Relaxed structures: amorphous Al0.9B0.1N1 on GaN

The learned potential PET-MAD made the insulator by melting and quenching. DFT then relaxed each cell, the stacks only partly.

A periodic stack with two interfaces, and hydrogen caps where the channel is cut (Al70B8Ga120H18N204), relaxed in r2SCAN:
420
Lattice="9.5674 5.5237 0 -9.5674 5.5237 0 0 0 47.9526" pbc="T T T"
Ga -1.638 2.696 0
Ga -0.055 5.447 0.007
Ga 3.151 5.459 0.015
Ga 6.323 5.466 -0.001
Ga -4.829 8.225 -0.004
Ga -1.652 8.206 0.016
Ga 1.545 8.216 0.048
Ga -0.039 10.987 0.023
N -1.657 4.545 0.633
N 1.552 4.54 0.646
N -6.417 7.295 0.634
N -3.243 7.285 0.636
N 3.166 7.314 0.645
N 6.327 7.316 0.634
N -1.641 10.067 0.644
N 1.573 10.079 0.643
N -0.04 1.788 0.652
N -4.819 4.55 0.686
N 4.744 4.541 0.656
N -0.05 7.296 0.663
Ga -0.005 1.838 2.598
Ga -7.972 4.601 2.594
Ga -4.786 4.599 2.609
Ga -1.606 4.598 2.586
Ga 1.589 4.596 2.595
Ga 4.78 4.595 2.599
Ga -6.383 7.356 2.587
Ga -3.198 7.352 2.587
Ga -0.007 7.357 2.605
Ga 3.191 7.361 2.594
Ga 6.37 7.361 2.588
Ga -1.601 10.121 2.595
N 0 0 3.237
N -4.784 2.762 3.237
N -1.595 2.762 3.237
N 1.595 2.762 3.237
N 4.784 2.762 3.237
N -6.378 5.524 3.237
N -3.189 5.524 3.237
N 0 5.524 3.237
N 3.189 5.524 3.237
N 6.378 5.524 3.237
N -1.595 8.286 3.237
N 1.595 8.286 3.237
Ga 0 0 5.194
Ga -4.784 2.762 5.194
Ga -1.595 2.762 5.194
Ga 1.595 2.762 5.194
Ga 4.784 2.762 5.194
Ga -6.378 5.524 5.194
Ga -3.189 5.524 5.194
Ga 0 5.524 5.194
Ga 3.189 5.524 5.194
Ga 6.378 5.524 5.194
Ga -1.595 8.286 5.194
Ga 1.595 8.286 5.194
N -3.189 1.841 5.835
N 0 1.841 5.835
N 3.189 1.841 5.835
N -7.973 4.603 5.835
N -4.784 4.603 5.835
N -1.595 4.603 5.835
N 1.595 4.603 5.835
N 4.784 4.603 5.835
N 7.973 4.603 5.835
N -3.189 7.365 5.835
N 0 7.365 5.835
N 3.189 7.365 5.835
Ga -3.189 1.841 7.792
Ga 0 1.841 7.792
Ga 3.189 1.841 7.792
Ga -7.973 4.603 7.792
Ga -4.784 4.603 7.792
Ga -1.595 4.603 7.792
Ga 1.595 4.603 7.792
Ga 4.784 4.603 7.792
Ga 7.973 4.603 7.792
Ga -3.189 7.365 7.792
Ga 0 7.365 7.792
Ga 3.189 7.365 7.792
N 0 0 8.432
N -4.784 2.762 8.432
N -1.595 2.762 8.432
N 1.595 2.762 8.432
N 4.784 2.762 8.432
N -6.378 5.524 8.432
N -3.189 5.524 8.432
N 0 5.524 8.432
N 3.189 5.524 8.432
N 6.378 5.524 8.432
N -1.595 8.286 8.432
N 1.595 8.286 8.432
Ga 0 0 10.389
Ga -4.784 2.762 10.389
Ga -1.595 2.762 10.389
Ga 1.595 2.762 10.389
Ga 4.784 2.762 10.389
Ga -6.378 5.524 10.389
Ga -3.189 5.524 10.389
Ga 0 5.524 10.389
Ga 3.189 5.524 10.389
Ga 6.378 5.524 10.389
Ga -1.595 8.286 10.389
Ga 1.595 8.286 10.389
N -3.189 1.841 11.029
N 0 1.841 11.029
N 3.189 1.841 11.029
N -7.973 4.603 11.029
N -4.784 4.603 11.029
N -1.595 4.603 11.029
N 1.595 4.603 11.029
N 4.784 4.603 11.029
N 7.973 4.603 11.029
N -3.189 7.365 11.029
N 0 7.365 11.029
N 3.189 7.365 11.029
H -3.189 1.841 12.049
H 0 1.841 12.049
H 3.189 1.841 12.049
H -7.973 4.603 12.049
H -1.595 4.603 12.049
H 4.784 4.603 12.049
H -3.189 7.365 12.049
H 0 7.365 12.049
H 3.189 7.365 12.049
H -3.189 1.841 16.009
H 0 1.841 16.009
H 3.189 1.841 16.009
H -7.973 4.603 16.009
H -1.595 4.603 16.009
H 4.784 4.603 16.009
H -3.189 7.365 16.009
H 0 7.365 16.009
H 3.189 7.365 16.009
N -3.189 1.841 17.029
N 0 1.841 17.029
N 3.189 1.841 17.029
N -7.973 4.603 17.029
N -4.784 4.603 17.029
N -1.595 4.603 17.029
N 1.595 4.603 17.029
N 4.784 4.603 17.029
N 7.973 4.603 17.029
N -3.189 7.365 17.029
N 0 7.365 17.029
N 3.189 7.365 17.029
Ga 0 0 17.669
Ga -4.784 2.762 17.669
Ga -1.595 2.762 17.669
Ga 1.595 2.762 17.669
Ga 4.784 2.762 17.669
Ga -6.378 5.524 17.669
Ga -3.189 5.524 17.669
Ga 0 5.524 17.669
Ga 3.189 5.524 17.669
Ga 6.378 5.524 17.669
Ga -1.595 8.286 17.669
Ga 1.595 8.286 17.669
N 0 0 19.626
N -4.784 2.762 19.626
N -1.595 2.762 19.626
N 1.595 2.762 19.626
N 4.784 2.762 19.626
N -6.378 5.524 19.626
N -3.189 5.524 19.626
N 0 5.524 19.626
N 3.189 5.524 19.626
N 6.378 5.524 19.626
N -1.595 8.286 19.626
N 1.595 8.286 19.626
Ga -3.189 1.841 20.266
Ga 0 1.841 20.266
Ga 3.189 1.841 20.266
Ga -7.973 4.603 20.266
Ga -4.784 4.603 20.266
Ga -1.595 4.603 20.266
Ga 1.595 4.603 20.266
Ga 4.784 4.603 20.266
Ga 7.973 4.603 20.266
Ga -3.189 7.365 20.266
Ga 0 7.365 20.266
Ga 3.189 7.365 20.266
N -3.189 1.841 22.223
N 0 1.841 22.223
N 3.189 1.841 22.223
N -7.973 4.603 22.223
N -4.784 4.603 22.223
N -1.595 4.603 22.223
N 1.595 4.603 22.223
N 4.784 4.603 22.223
N 7.973 4.603 22.223
N -3.189 7.365 22.223
N 0 7.365 22.223
N 3.189 7.365 22.223
Ga 0 0 22.863
Ga -4.784 2.762 22.863
Ga -1.595 2.762 22.863
Ga 1.595 2.762 22.863
Ga 4.784 2.762 22.863
Ga -6.378 5.524 22.863
Ga -3.189 5.524 22.863
Ga 0 5.524 22.863
Ga 3.189 5.524 22.863
Ga 6.378 5.524 22.863
Ga -1.595 8.286 22.863
Ga 1.595 8.286 22.863
N 0 0 24.82
N -4.784 2.762 24.82
N -1.595 2.762 24.82
N 1.595 2.762 24.82
N 4.784 2.762 24.82
N -6.378 5.524 24.82
N -3.189 5.524 24.82
N 0 5.524 24.82
N 3.189 5.524 24.82
N 6.378 5.524 24.82
N -1.595 8.286 24.82
N 1.595 8.286 24.82
Ga -7.966 4.613 25.439
Ga -3.183 1.846 25.469
Ga 0.011 1.849 25.476
Ga 3.196 1.861 25.485
Ga -4.779 4.61 25.452
Ga -1.584 4.607 25.468
Ga 1.601 4.608 25.496
Ga 4.777 4.615 25.463
Ga 7.971 4.61 25.454
Ga -3.187 7.387 25.476
Ga 0.001 7.361 25.453
Ga 3.192 7.365 25.466
N -3.156 1.892 27.413
N 0.064 1.883 27.428
N 3.255 1.936 27.443
N -1.544 4.648 27.409
N -7.921 4.674 27.372
N -4.738 4.67 27.395
N 4.77 4.701 27.389
N 7.986 4.676 27.392
N 0.033 7.392 27.384
N 3.211 7.428 27.419
N -3.15 7.479 27.434
N 1.639 4.645 27.456
Ga 0.037 0.038 28.015
Ga -4.743 2.821 28.03
Ga -6.322 5.62 28.021
Ga -3.133 5.61 28.005
Ga 1.605 8.35 27.978
Ga -1.536 2.802 28.079
Ga 4.835 2.922 28.121
Ga 0.056 5.553 28.102
Ga 6.363 5.567 28.051
Ga -1.531 8.389 28.065
Ga 1.646 2.815 28.155
Ga 3.208 5.606 28.154
N -3.053 5.732 29.938
N -1.529 2.737 29.999
N -4.774 2.92 30.001
N 6.276 5.537 29.982
N -6.261 5.678 30.002
N -1.052 8.404 29.968
N 1.52 8.58 29.975
N 0.052 10.839 29.987
N 1.666 2.784 30.117
N 4.895 3.146 30.086
N 0.086 5.578 30.098
N 3.182 5.738 30.113
B 0.132 9.267 30.063
Al -6.357 3.852 30.342
Al -1.426 6.624 30.358
Al 7.949 6.36 30.541
Al -3.08 3.801 30.553
Al -7.916 6.44 30.645
Al -4.629 6.723 30.557
B 5.906 4.228 30.738
Al 1.573 6.686 30.714
Al 4.837 6.655 30.73
Al 3.14 3.889 30.808
Al 0.088 3.71 30.852
N 6.144 4.237 32.131
N -2.993 3.872 32.316
N -4.506 6.796 32.319
N -8.102 5.952 32.412
N 7.827 6.4 32.372
N 1.853 7.008 32.462
N 0.047 3.532 32.629
N 5.07 6.575 32.585
N 3.287 4.087 32.653
Al -1.611 2.816 32.947
Al 4.922 3.018 32.926
B 6.418 5.623 32.855
Al 3.284 5.969 32.922
Al -3.569 5.407 32.957
Al 9.323 5.593 33.083
B -7.301 5.73 33.46
Al 0.806 7.193 33.936
N -0.545 6.083 34.27
Al 0.072 4.231 34.407
N 6.571 5.607 34.399
N -0.143 9.956 34.445
Al 3.016 3.916 34.533
Al 5.109 6.78 34.51
N -6.761 5.383 34.631
N 4.439 2.726 34.71
N -3.558 5.56 34.715
N -1.415 3.004 34.836
N 3.43 6.074 34.837
Al -5.189 6.351 35.11
Al -1.97 6.533 35.323
Al -1.792 9.951 35.319
Al 1.431 9.796 35.423
Al -2.796 4.058 35.535
N 1.662 7.901 35.471
Al -2.207 1.508 35.558
N 1.646 4.07 35.73
B 2.761 6.976 35.779
N -3.889 2.479 35.914
N -2.315 8.281 36.116
Al -4.204 8.403 36.254
N -1.916 5.311 36.702
N 7.844 5.716 36.702
N -4.944 6.573 36.944
Al 2.706 4.88 37.232
N 3.033 6.917 37.271
Al 1.383 7.993 37.443
N 1.426 10.039 37.362
N 4.752 4.062 37.627
Al 4.788 7.936 37.618
Al -6.331 5.5 37.808
Al 9.23 5.358 37.898
Al -0.52 5.211 37.996
Al 6.445 5.219 37.995
Al -3.354 5.417 37.993
Al -1.786 8.036 38.011
Al 1.33 2.561 38.385
N -0.085 7.151 38.425
N -5.013 4.221 38.496
N 1.317 4.411 38.545
Al -4.969 7.838 38.549
N 6.077 6.996 38.714
N -0.188 1.557 38.763
N -6.738 7.093 38.797
N -3.207 7.111 38.841
N -1.635 9.759 38.766
Al -1.859 2.45 38.938
N -1.877 4.266 38.919
Al -5.046 4.269 40.417
Al 1.447 4.638 40.442
Al -0.074 7.222 40.397
Al 5.889 6.877 40.564
Al -6.617 7.075 40.646
Al -1.655 9.817 40.589
Al -0.031 1.521 40.658
Al -1.788 4.424 40.71
Al -3.287 7.069 40.66
N -1.728 2.471 41.032
B 2.923 7.35 41.035
N -4.966 7.784 41.018
N 1.452 2.669 41.108
N -0.18 5.414 41.085
N 2.699 5.927 41.12
N 1.615 8.319 41.091
B 1.565 9.897 41.056
N 0.222 10.637 41.15
N -6.704 5.136 41.157
N -3.47 5.172 41.211
N 6.548 5.338 41.199
N -1.637 8.013 41.172
N 4.341 7.985 41.163
Al -4.91 8.146 42.828
Al -1.734 2.541 42.921
Al 3.075 5.449 42.907
Al 1.486 2.647 42.983
Al 6.301 5.325 42.971
Al -0.092 5.39 42.96
Al -1.676 8.097 43.022
Al -6.484 5.334 43.09
Al -3.361 5.329 43.069
Al 1.489 8.129 43.075
Al 4.629 8.139 43.09
Al -0.065 10.824 43.052
N -0.109 1.659 43.52
N -1.694 4.42 43.515
N 1.505 4.476 43.547
N 4.646 4.462 43.497
N -6.496 7.202 43.531
N -3.307 7.211 43.54
N -0.075 7.205 43.601
N 6.239 7.224 43.558
N -1.659 9.94 43.613
N 3.067 7.242 43.653
N 1.51 9.946 43.66
N -4.914 4.441 43.809
Al -0.073 1.711 45.422
B -4.887 4.464 45.404
Al -1.72 4.452 45.406
Al 1.524 4.495 45.427
Al 4.686 4.496 45.39
Al -6.41 7.217 45.412
Al -3.326 7.215 45.415
Al 6.282 7.303 45.432
Al -0.089 7.231 45.476
Al 3.11 7.3 45.501
Al -1.672 9.997 45.473
Al 1.57 9.982 45.513
N -3.433 5.306 45.93
N -1.66 2.636 46
N 1.542 2.626 45.987
N -4.863 2.86 45.97
N -6.274 5.313 45.962
N -0.11 5.386 46.008
N 3.122 5.439 46.024
N 6.284 5.441 45.996
N -1.703 8.136 46.023
N -4.866 8.189 46
N -0.043 10.93 46.029
N 1.5 8.16 46.067
Ga 1.556 2.69 47.946
Ga -6.374 5.442 47.929
Ga -3.272 5.434 47.904
Ga 4.743 8.275 47.933

A periodic stack with two interfaces, and hydrogen caps where the channel is cut (Al70B8Ga120H18N204), relaxed in r2SCAN:
420
Lattice="9.5674 5.5237 0 -9.5674 5.5237 0 0 0 47.38" pbc="T T T"
Ga 1.51 2.76 0.016
Ga 4.72 2.764 0.014
Ga 3.115 5.535 0.016
Ga 6.325 5.527 0.027
Ga 4.707 8.281 -0.004
N -0.076 1.825 0.643
N 3.124 1.838 0.645
N -4.849 4.604 0.639
N -1.657 4.604 0.643
N 1.521 4.611 0.649
N 7.92 4.599 0.639
N -3.239 7.375 0.639
N -0.07 7.381 0.606
N 3.109 7.379 0.641
N 1.524 10.128 0.626
N 4.72 4.611 0.655
N 6.309 7.371 0.656
Ga -0.01 1.836 2.588
Ga 3.182 1.839 2.591
Ga -4.791 4.604 2.587
Ga -1.601 4.603 2.589
Ga 1.585 4.605 2.593
Ga 4.776 4.604 2.599
Ga -3.191 7.368 2.587
Ga -0.008 7.369 2.569
Ga 3.178 7.37 2.589
Ga 6.371 7.368 2.597
Ga -1.597 10.124 2.586
Ga 1.585 10.126 2.578
N 0 0 3.237
N -4.784 2.762 3.237
N -1.595 2.762 3.237
N 1.595 2.762 3.237
N 4.784 2.762 3.237
N -6.378 5.524 3.237
N -3.189 5.524 3.237
N 0 5.524 3.237
N 3.189 5.524 3.237
N 6.378 5.524 3.237
N -1.595 8.286 3.237
N 1.595 8.286 3.237
Ga 0 0 5.194
Ga -4.784 2.762 5.194
Ga -1.595 2.762 5.194
Ga 1.595 2.762 5.194
Ga 4.784 2.762 5.194
Ga -6.378 5.524 5.194
Ga -3.189 5.524 5.194
Ga 0 5.524 5.194
Ga 3.189 5.524 5.194
Ga 6.378 5.524 5.194
Ga -1.595 8.286 5.194
Ga 1.595 8.286 5.194
N -3.189 1.841 5.835
N 0 1.841 5.835
N 3.189 1.841 5.835
N -7.973 4.603 5.835
N -4.784 4.603 5.835
N -1.595 4.603 5.835
N 1.595 4.603 5.835
N 4.784 4.603 5.835
N 7.973 4.603 5.835
N -3.189 7.365 5.835
N 0 7.365 5.835
N 3.189 7.365 5.835
Ga -3.189 1.841 7.792
Ga 0 1.841 7.792
Ga 3.189 1.841 7.792
Ga -7.973 4.603 7.792
Ga -4.784 4.603 7.792
Ga -1.595 4.603 7.792
Ga 1.595 4.603 7.792
Ga 4.784 4.603 7.792
Ga 7.973 4.603 7.792
Ga -3.189 7.365 7.792
Ga 0 7.365 7.792
Ga 3.189 7.365 7.792
N 0 0 8.432
N -4.784 2.762 8.432
N -1.595 2.762 8.432
N 1.595 2.762 8.432
N 4.784 2.762 8.432
N -6.378 5.524 8.432
N -3.189 5.524 8.432
N 0 5.524 8.432
N 3.189 5.524 8.432
N 6.378 5.524 8.432
N -1.595 8.286 8.432
N 1.595 8.286 8.432
Ga 0 0 10.389
Ga -4.784 2.762 10.389
Ga -1.595 2.762 10.389
Ga 1.595 2.762 10.389
Ga 4.784 2.762 10.389
Ga -6.378 5.524 10.389
Ga -3.189 5.524 10.389
Ga 0 5.524 10.389
Ga 3.189 5.524 10.389
Ga 6.378 5.524 10.389
Ga -1.595 8.286 10.389
Ga 1.595 8.286 10.389
N -3.189 1.841 11.029
N 0 1.841 11.029
N 3.189 1.841 11.029
N -7.973 4.603 11.029
N -4.784 4.603 11.029
N -1.595 4.603 11.029
N 1.595 4.603 11.029
N 4.784 4.603 11.029
N 7.973 4.603 11.029
N -3.189 7.365 11.029
N 0 7.365 11.029
N 3.189 7.365 11.029
H -3.189 1.841 12.049
H 0 1.841 12.049
H 3.189 1.841 12.049
H -7.973 4.603 12.049
H -1.595 4.603 12.049
H 4.784 4.603 12.049
H -3.189 7.365 12.049
H 0 7.365 12.049
H 3.189 7.365 12.049
H -3.189 1.841 16.009
H 0 1.841 16.009
H 3.189 1.841 16.009
H -7.973 4.603 16.009
H -1.595 4.603 16.009
H 4.784 4.603 16.009
H -3.189 7.365 16.009
H 0 7.365 16.009
H 3.189 7.365 16.009
N -3.189 1.841 17.029
N 0 1.841 17.029
N 3.189 1.841 17.029
N -7.973 4.603 17.029
N -4.784 4.603 17.029
N -1.595 4.603 17.029
N 1.595 4.603 17.029
N 4.784 4.603 17.029
N 7.973 4.603 17.029
N -3.189 7.365 17.029
N 0 7.365 17.029
N 3.189 7.365 17.029
Ga 0 0 17.669
Ga -4.784 2.762 17.669
Ga -1.595 2.762 17.669
Ga 1.595 2.762 17.669
Ga 4.784 2.762 17.669
Ga -6.378 5.524 17.669
Ga -3.189 5.524 17.669
Ga 0 5.524 17.669
Ga 3.189 5.524 17.669
Ga 6.378 5.524 17.669
Ga -1.595 8.286 17.669
Ga 1.595 8.286 17.669
N 0 0 19.626
N -4.784 2.762 19.626
N -1.595 2.762 19.626
N 1.595 2.762 19.626
N 4.784 2.762 19.626
N -6.378 5.524 19.626
N -3.189 5.524 19.626
N 0 5.524 19.626
N 3.189 5.524 19.626
N 6.378 5.524 19.626
N -1.595 8.286 19.626
N 1.595 8.286 19.626
Ga -3.189 1.841 20.266
Ga 0 1.841 20.266
Ga 3.189 1.841 20.266
Ga -7.973 4.603 20.266
Ga -4.784 4.603 20.266
Ga -1.595 4.603 20.266
Ga 1.595 4.603 20.266
Ga 4.784 4.603 20.266
Ga 7.973 4.603 20.266
Ga -3.189 7.365 20.266
Ga 0 7.365 20.266
Ga 3.189 7.365 20.266
N -3.189 1.841 22.223
N 0 1.841 22.223
N 3.189 1.841 22.223
N -7.973 4.603 22.223
N -4.784 4.603 22.223
N -1.595 4.603 22.223
N 1.595 4.603 22.223
N 4.784 4.603 22.223
N 7.973 4.603 22.223
N -3.189 7.365 22.223
N 0 7.365 22.223
N 3.189 7.365 22.223
Ga 0 0 22.863
Ga -4.784 2.762 22.863
Ga -1.595 2.762 22.863
Ga 1.595 2.762 22.863
Ga 4.784 2.762 22.863
Ga -6.378 5.524 22.863
Ga -3.189 5.524 22.863
Ga 0 5.524 22.863
Ga 3.189 5.524 22.863
Ga 6.378 5.524 22.863
Ga -1.595 8.286 22.863
Ga 1.595 8.286 22.863
N 0 0 24.82
N -4.784 2.762 24.82
N -1.595 2.762 24.82
N 1.595 2.762 24.82
N 4.784 2.762 24.82
N -6.378 5.524 24.82
N -3.189 5.524 24.82
N 0 5.524 24.82
N 3.189 5.524 24.82
N 6.378 5.524 24.82
N -1.595 8.286 24.82
N 1.595 8.286 24.82
Ga 1.603 4.598 25.448
Ga 4.796 4.61 25.443
Ga -3.174 7.36 25.445
Ga 0.007 1.838 25.464
Ga -7.962 4.604 25.49
Ga -4.783 4.602 25.485
Ga -1.594 4.602 25.473
Ga 7.986 4.611 25.481
Ga -6.379 7.352 25.474
Ga 0.015 7.373 25.455
Ga 3.194 7.375 25.474
Ga 6.379 7.361 25.472
N -3.14 1.825 27.419
N 0.065 1.845 27.411
N -7.885 4.607 27.444
N 1.654 4.588 27.394
N 4.86 4.609 27.374
N -6.338 7.327 27.447
N -3.107 7.351 27.384
N 0.09 7.377 27.391
N 3.252 7.382 27.414
N -1.496 10.145 27.429
N -4.729 4.596 27.452
N -1.555 4.601 27.457
Ga -4.708 8.284 27.95
Ga -1.54 2.714 28.047
Ga 0.08 5.548 27.993
Ga 3.264 5.531 28
Ga -1.501 8.289 28.037
Ga -4.715 2.748 28.124
Ga 1.643 2.758 28.067
Ga -9.446 5.544 28.133
Ga -3.164 5.539 28.083
Ga 6.461 5.505 28.093
Ga 1.673 8.303 28.129
Ga -6.302 5.475 28.173
N 3.283 5.498 29.916
N -4.668 8.254 29.854
N -1.502 2.752 30.009
N 0.098 5.515 29.957
N 6.492 5.46 30.043
N -1.454 8.264 29.951
N -4.666 2.726 30.061
N 1.723 2.781 30.08
N -3.07 5.545 30.119
N -9.343 5.607 30.071
N 1.714 8.3 30.068
Al -1.482 4.592 30.24
N -6.179 5.513 30.236
Al -6.215 7.388 30.37
Al 4.842 4.538 30.52
Al 1.714 4.666 30.489
Al -3.078 7.464 30.529
Al 3.293 7.285 30.636
Al 0.11 7.365 30.624
Al -1.373 10.099 30.599
Al 0.083 1.891 30.737
Al 6.474 7.292 30.683
Al -4.538 4.483 30.872
Al -7.796 4.59 30.905
N 4.513 4.142 32.267
N -3.26 7.96 32.307
N -0.983 10.113 32.326
N 1.499 4.87 32.432
N 3.378 6.992 32.422
N -2.797 1.722 32.488
N 0.188 7.249 32.45
N 0.083 2.608 32.553
B 0.814 3.698 32.601
N -4.204 3.917 32.71
N 2.041 9.765 32.78
B 5.709 3.68 32.898
Al 3.448 5.333 33.099
B 0.83 6.184 33.103
B -2.757 7.044 33.13
Al 3.664 8.601 33.116
B -3.177 2.872 33.242
Al 7.493 5.727 33.201
Al 0.26 9.065 33.159
N -2.321 6.124 33.947
N 6.308 4.405 34.029
N -5.523 6.038 34.175
Al -0.879 2.438 34.285
Al -3.739 4.862 34.38
Al -6.912 4.866 34.523
N -2.553 3.258 34.552
N 0.856 6.08 34.559
N -1.032 0.648 34.786
Al -0.817 6.981 34.823
B -5.278 7.075 34.938
N 3.479 8.668 34.944
N 3.353 5.174 34.978
N -0.236 8.801 34.991
Al 2.575 7.005 35.202
Al -1.704 10.011 35.221
N 0.533 2.836 35.534
Al 5.078 4.324 35.524
Al 1.529 4.517 35.461
N -4.764 7.952 35.822
Al 0.346 0.962 36.018
N -7.848 5.214 36.127
N -4.03 4.808 36.308
N -1.627 6.905 36.455
Al 0.932 9 36.562
Al -2.804 3.443 36.677
N 6.736 4.497 36.67
Al -3.429 6.498 36.718
Al -5.462 3.238 36.849
N 2.265 7.562 36.968
N 1.098 4.894 37.254
Al 0.217 3.235 37.362
Al -0.601 5.784 37.531
Al -1.967 8.517 37.485
N 5.695 7.64 37.585
Al 4.382 2.817 37.701
N 4.201 4.723 37.721
Al -6.828 5.682 37.655
Al 5.864 5.712 37.767
Al 2.604 5.84 37.751
N -0.107 1.187 37.946
N -1.406 4.056 37.85
N -0.303 9.561 37.988
N 2.923 1.862 38.17
N -3.516 7.625 38.231
N -6.068 4.185 38.408
B 9.257 5.391 38.59
N -0.688 6.918 38.968
Al -3.545 2.064 39.622
N 2.775 6.232 39.571
Al 2.977 8.173 39.592
Al 4.172 4.953 39.678
N 5.956 5.69 39.723
Al -2.523 7.031 39.67
Al -0.29 8.66 39.676
Al -0.335 1.765 39.784
Al -1.543 4.366 39.838
Al -4.882 4.776 39.878
Al 0.886 6.344 39.945
Al 2.918 1.961 40.031
N 9.015 5.402 40.132
N -3.069 5.368 40.325
N -1.882 2.589 40.403
N -4.936 2.943 40.496
N 1.297 8.216 40.464
N -1.965 8.565 40.593
Al 7.298 4.847 40.709
N 0.023 4.913 40.659
N 1.21 1.873 40.753
N 3.745 3.57 40.786
N -5.781 6.051 40.755
Al 0.477 0.418 41.812
Al -3.349 5.468 42.245
Al -1.779 2.635 42.326
Al 1.449 2.824 42.336
Al 4.533 2.814 42.297
Al 4.609 8.231 42.338
Al 1.405 8.312 42.293
Al -0.166 5.376 42.392
Al 3.089 5.431 42.435
Al -6.316 5.629 42.406
Al -1.887 8.273 42.405
N -8.03 4.681 42.802
N 7.351 4.743 42.792
B 6.076 5.558 42.905
N -3.441 7.324 42.895
N 3.005 7.314 42.882
N -0.222 7.373 42.908
N -0.176 1.856 42.96
N -4.852 4.511 43.003
N -1.802 4.505 42.961
N 1.514 4.608 43.025
N 4.788 4.801 43.048
N 6.158 7.108 42.958
N 3.028 1.925 43.079
Al 7.82 4.663 44.736
Al 1.472 10.168 44.723
Al -0.139 1.832 44.809
Al -1.746 4.583 44.827
Al -3.358 7.355 44.795
Al -0.141 7.37 44.785
Al 3.054 7.357 44.797
Al 3.052 1.871 44.897
Al -4.885 4.587 44.853
Al 1.478 4.594 44.888
Al 4.676 4.623 44.936
Al 6.24 7.349 44.875
N -1.739 8.324 45.324
N 1.47 8.308 45.344
N -1.736 2.748 45.424
N -6.495 5.52 45.406
N -3.306 5.535 45.434
N -0.133 5.528 45.4
N 3.072 5.533 45.448
N 9.436 5.508 45.357
N 4.655 8.265 45.422
N 1.444 2.761 45.466
N 4.67 2.783 45.452
N 6.278 5.532 45.473
Ga 9.496 5.515 47.328
Ga -1.672 8.303 47.315
Ga 1.521 8.3 47.32
Ga -1.668 2.76 47.374
Ga -6.452 5.518 47.357
Ga -3.256 5.531 47.374
Ga -0.079 5.531 47.357
